Relaxed point defects in MoGe2 (Pnma)

Each is one defect in a periodic cell, named by the atoms that it adds and removes. Nearby atoms may have rearranged, and its site needn't be the most stable one. Unless it was free, the lattice is the bulk crystal's, which may come from another functional.

One Mo vacancy (Ge32Mo15), relaxed in r2SCAN:
47
Lattice="-6.3488 -6.9235 0 6.3488 -6.9235 0 6.3488 0 8.5751" pbc="T T T"
Ge -2.324 -9.523 0.358
Ge 4.025 -9.517 0.358
Ge -2.374 -6.058 0.399
Ge 4.056 -6.058 0.359
Ge -0.412 -7.781 1.12
Ge -0.412 -4.335 1.12
Ge -0.41 -11.226 1.172
Ge 5.938 -7.814 1.172
Mo 1.578 -9.511 1.463
Mo 1.593 -6.058 1.454
Mo 1.578 -2.605 1.463
Mo -1.587 -9.516 2.843
Mo 4.761 -9.523 2.843
Mo -1.537 -6.058 2.845
Mo 4.753 -6.058 2.825
Ge 2.775 -11.3 3.09
Ge 2.775 -0.817 3.09
Ge 2.767 -7.797 3.16
Ge 2.767 -4.319 3.16
Ge 7.23 -6.058 3.803
Ge 0.865 -9.53 3.944
Ge 0.88 -6.058 3.934
Ge 0.865 -2.586 3.944
Ge 5.506 -11.244 4.646
Ge -0.843 -7.796 4.646
Ge 5.503 -7.758 4.641
Ge 5.503 -4.358 4.641
Ge 3.585 -12.982 5.389
Ge 3.58 -9.543 5.407
Ge 3.583 -6.058 5.426
Ge 3.58 -2.573 5.407
Mo 7.934 -7.762 5.742
Mo 7.934 -4.354 5.742
Mo 1.608 -7.789 5.772
Mo 1.608 -4.327 5.772
Mo 4.788 -11.253 7.13
Mo 4.728 -7.773 7.121
Mo 4.728 -4.343 7.121
Mo 4.788 -0.863 7.13
Ge 0.354 -6.058 7.228
Ge 6.754 -9.477 7.448
Ge 6.754 -2.639 7.448
Ge 6.738 -6.058 7.452
Ge 8.675 -7.783 8.21
Ge 8.675 -4.333 8.21
Ge 2.27 -7.744 8.286
Ge 2.27 -4.373 8.286

One Ge vacancy (Ge31Mo16), relaxed in r2SCAN:
47
Lattice="-6.3488 -6.9235 0 6.3488 -6.9235 0 6.3488 0 8.5751" pbc="T T T"
Ge -2.314 -9.519 0.346
Ge 4.034 -9.52 0.346
Ge 4.023 -6.058 0.338
Ge -2.31 -6.058 0.352
Ge -0.413 -7.791 1.118
Ge -0.413 -4.326 1.118
Ge -0.411 -11.287 1.167
Ge 5.938 -7.753 1.167
Mo 1.616 -12.982 1.514
Mo 1.581 -9.52 1.469
Mo 1.584 -6.058 1.468
Mo 1.581 -2.596 1.469
Mo -1.596 -9.526 2.817
Mo 4.753 -9.514 2.817
Mo -1.587 -6.058 2.823
Mo 4.674 -6.058 2.812
Ge 2.734 -11.267 3.215
Ge 2.747 -7.802 3.179
Ge 2.747 -4.314 3.179
Ge 2.734 -0.849 3.215
Ge 0.824 -9.532 3.933
Ge 0.842 -6.058 3.941
Ge 0.824 -2.584 3.933
Ge 5.474 -11.247 4.638
Ge -0.875 -7.792 4.638
Ge 5.634 -7.611 4.579
Ge 5.634 -4.505 4.579
Ge 3.525 -12.982 5.401
Ge 3.628 -9.464 5.384
Ge 3.583 -6.058 5.404
Ge 3.628 -2.652 5.384
Mo 7.943 -7.835 5.745
Mo 7.943 -4.281 5.745
Mo 1.576 -7.784 5.763
Mo 1.576 -4.332 5.763
Mo 4.762 -11.25 7.106
Mo 4.765 -7.78 7.095
Mo 4.765 -4.336 7.095
Mo 4.762 -0.866 7.106
Ge 6.784 -6.058 7.374
Ge 6.771 -9.515 7.45
Ge 0.4 -6.058 7.455
Ge 6.771 -2.601 7.45
Ge 2.314 -7.778 8.239
Ge 8.665 -7.796 8.213
Ge 2.314 -4.339 8.239
Ge 8.665 -4.321 8.213

One interstitial H atom (Ge32HMo16), relaxed in r2SCAN with the lattice free:
49
Lattice="6.3744 6.9172 0.0092 -6.3744 6.9172 -0.0092 -6.3624 0 8.5767" pbc="T T T"
Ge -2.311 4.316 0.345
Ge -2.311 7.759 0.345
Ge 4.048 7.78 0.348
Ge -2.327 11.212 0.339
Ge -0.386 2.577 1.115
Ge -0.38 6.038 1.12
Ge -0.386 9.498 1.115
Ge -0.452 12.955 1.074
Mo -4.78 4.32 1.45
Mo 1.607 4.303 1.453
Mo -4.78 7.756 1.45
Mo 1.607 7.772 1.453
H -4.821 6.038 2.15
Mo -1.575 0.852 2.817
Mo -1.57 4.307 2.824
Mo -1.57 7.768 2.824
Mo -1.575 11.224 2.817
Ge -3.565 2.579 3.154
Ge 2.805 6.038 3.154
Ge -3.565 9.496 3.154
Ge -3.435 6.038 3.358
Ge -5.502 4.291 3.934
Ge 0.887 4.304 3.93
Ge -5.502 7.785 3.934
Ge 0.887 7.771 3.93
Ge -7.214 6.038 4.618
Ge -0.815 6.038 4.646
Ge -7.216 9.499 4.628
Ge -0.841 9.493 4.638
Ge -9.132 7.764 5.397
Ge -2.757 11.228 5.406
Ge -2.755 4.283 5.454
Ge -2.755 7.793 5.454
Mo -4.756 2.575 5.74
Mo -4.752 6.038 5.73
Mo -4.756 9.501 5.74
Mo -4.754 12.955 5.733
Mo -7.937 6.038 7.102
Mo -1.573 6.038 7.114
Mo -7.938 9.491 7.112
Mo -1.564 9.502 7.121
Ge -5.949 0.848 7.425
Ge -5.944 4.31 7.44
Ge -5.944 7.766 7.44
Ge -5.949 11.227 7.425
Ge -4.026 2.569 8.217
Ge -10.39 6.038 8.185
Ge -4.025 6.038 8.22
Ge -4.026 9.506 8.217
